Relaxed structures: Al0.25Ga0.75As0.375P0.625/GaAs on In0.3125Ga0.6875P(001)

Each layer is strained to the substrate's lattice, and an alloy is one quasirandom cell.

Bulk Al0.25Ga0.75As0.375P0.625, strained in its (001) plane (4 Al, 6 As, 12 Ga and 10 P atoms), relaxed in r2SCAN+rVV10:
32
Lattice="7.8857 0 0 0 7.8857 0 0 0 10.9415" pbc="T T T"
Ga -0.001 0.049 0.635
Ga 3.944 -0.001 0.588
Ga 3.946 3.941 0.661
Ga 7.883 3.895 0.706
As 1.988 0.017 2.03
As 5.898 0.012 2.029
P 1.987 3.928 2.024
P 5.9 3.927 2.027
Al 2.021 2.02 3.43
Ga 5.865 2.015 3.43
Ga 1.972 5.869 3.378
Ga 5.913 5.867 3.381
As 0.001 1.983 4.809
P 3.943 1.987 4.811
As 3.943 5.901 4.808
As 7.884 5.9 4.81
Ga 3.945 0.048 6.183
Al 7.884 0.001 6.228
Ga 3.945 3.897 6.202
Al 7.884 3.94 6.246
P 1.987 0.013 7.547
P 5.899 0.014 7.547
P 1.987 3.929 7.547
P 5.899 3.93 7.547
Al 1.978 1.977 8.902
Ga 5.908 1.979 8.904
Ga 2.023 5.907 8.859
Ga 5.86 5.908 8.858
P 0 1.988 10.231
P 3.943 1.986 10.237
P 3.944 5.899 10.237
As 7.883 5.9 10.234

A superlattice of the two layers (5 Al, 35 As, 43 Ga and 13 P atoms), relaxed in r2SCAN:
96
Lattice="7.8857 0 0 0 7.8857 0 0 0 33.5567" pbc="T T T"
Ga 0.001 0.012 0.634
Ga 3.942 7.881 0.611
Ga 3.944 3.942 0.696
Ga 7.885 3.928 0.711
As 1.982 0.011 2.041
As 5.905 0.008 2.038
P 1.98 3.933 2.041
P 5.907 3.931 2.043
Al 2.012 2.018 3.435
Ga 5.872 2.014 3.436
Ga 1.972 5.869 3.395
Ga 5.914 5.868 3.396
As 0.002 1.983 4.821
P 3.942 1.987 4.808
As 3.944 5.903 4.817
As 7.884 5.902 4.823
Al 7.885 0.002 6.233
Ga 3.945 0.051 6.183
Al -0.001 3.941 6.25
Ga 3.946 3.895 6.202
P 1.988 0.014 7.545
P 5.899 0.015 7.544
P 1.988 3.929 7.545
P 5.899 3.93 7.545
Al 1.979 1.978 8.894
Ga 5.907 1.979 8.898
Ga 2.024 5.908 8.853
Ga 5.86 5.909 8.852
P 0.001 1.989 10.218
P 3.943 1.986 10.224
P 3.943 5.9 10.225
As 7.883 5.902 10.225
Ga 3.944 0 11.514
Ga 0 0.054 11.56
Ga 3.946 3.941 11.585
Ga 7.883 3.894 11.629
P 1.987 3.926 12.943
P 5.9 3.926 12.947
As 1.989 0.018 12.954
As 5.899 0.014 12.953
Al 2.029 2.022 14.349
Ga 1.973 5.865 14.291
Ga 5.913 5.864 14.294
Ga 5.857 2.019 14.35
As 0.001 1.989 15.711
P 3.943 1.991 15.737
As 0 5.896 15.716
As 3.942 5.897 15.717
Ga 3.944 0.038 17.089
Ga 7.883 0.004 17.118
Ga 3.944 3.906 17.124
Ga 7.883 3.938 17.153
As 1.978 0.008 18.532
As 5.906 0.007 18.534
As 1.979 3.935 18.557
As 5.906 3.937 18.56
Ga 1.972 1.967 19.977
Ga 5.913 1.967 19.977
Ga 1.981 5.92 19.96
Ga 5.904 5.92 19.963
As 0 1.968 21.398
As 3.942 1.968 21.401
As 0 5.918 21.38
As 3.942 5.918 21.397
Ga 3.942 -0.001 22.824
Ga 0 3.947 22.812
Ga 3.942 3.944 22.819
Ga 0 7.882 22.817
As 1.97 3.944 24.243
As 5.916 3.944 24.242
As 1.97 7.884 24.243
As 5.916 7.884 24.243
Ga 1.971 1.97 25.666
Ga 5.915 1.97 25.666
Ga 1.971 5.916 25.667
Ga 5.914 5.916 25.667
As 0 1.967 27.091
As 3.943 1.967 27.093
As 0 5.918 27.092
As 3.943 5.918 27.092
Ga 0 0 28.524
Ga 0 3.942 28.506
Ga 3.943 3.944 28.51
Ga 3.943 7.884 28.527
As 1.969 3.945 29.93
As 5.916 3.945 29.929
As 1.97 7.882 29.957
As 5.916 7.883 29.956
Ga 1.972 1.984 31.363
Ga 5.914 1.984 31.363
Ga 1.962 5.9 31.376
Ga 5.923 5.9 31.374
As 0 1.991 32.788
As 3.943 1.991 32.787
As 3.944 5.89 32.787
As 7.884 5.893 32.814
